Crystal record: YNi2Zn4 (P42/mnm)

The starting structure is a guess, made by putting other elements into a known structure and scaling its cell.

Method
We optimised the atoms and lattice with plane-wave r2SCAN in VASP, keeping the symmetry. We then ran the hybrid HSE06 (VASP) on the result. For comparison we relaxed it with PBEsol (Quantum ESPRESSO) and the machine-learned potential MACE-MPA-0.

Computing times, on virtual CPUs of a shared Intel Xeon server
Method | k-points | One run
r2SCAN (VASP) | 4×4×7 | not given
r2SCAN (GPAW) | 4×4×7 | 9.3 min on 8 CPUs
PBEsol (Quantum ESPRESSO) | 4×4×7 | not given
HSE06 (VASP) | 4×4×8 | not given
MACE-MPA-0 | n/a | under 1 s on 1 CPU
One run is the wall time to compute the 14-atom cell from scratch, at fixed geometry with those k-points, plus any analysis of its bands, orbitals and charges, which differs between methods. HSE06 (VASP) takes its exact exchange from every second k-point along each axis.

The properties listed below are for a state with no moment on Ni. HSE06 tends to make a metal's bands too wide and its moments too large, so a GGA is often nearer to measurement. The density of states is a broadened average over interpolated bands, and can be 20% or more from the value at the Fermi level itself.

Structure
The crystal is tetragonal (P42/mnm). Its primitive cell in POSCAR format:
YNi2Zn4
1.0
7.1892 0 0
0 7.1892 0
0 0 4.0497
Ni Zn Y
4 8 2
Direct
0.2778 0.2778 0
0.7222 0.7222 0
0.2222 0.7778 0.5
0.7778 0.2222 0.5
0.1528 0.5944 0
0.8472 0.4056 0
0.9056 0.6528 0.5
0.0944 0.3472 0.5
0.6528 0.9056 0.5
0.3472 0.0944 0.5
0.4056 0.8472 0
0.5944 0.1528 0
0 0 0
0.5 0.5 0.5

Stability
At 0 K, PBEsol in the program VASP finds no imaginary vibration at the zone centre.

Properties
Property | Method and value
Formation energy (eV/atom) | r2SCAN gives −0.348, PBEsol gives −0.337, MACE-MPA-0 gives −0.332
Volume per atom (Å³) | r2SCAN gives 14.95, PBEsol gives 14.63, MACE-MPA-0 gives 15.59
Bulk modulus (GPa) | MACE-MPA-0 gives 90
Density of states within 0.4 eV of E_F (states/eV per atom) | r2SCAN gives 0.41, HSE06 gives 0.30, PBEsol gives 0.43
Shear modulus (GPa) | MACE-MPA-0 gives 30
Debye temperature from elasticity (K) | MACE-MPA-0 gives 277

It has no band gap in r2SCAN. It has none in HSE06 either.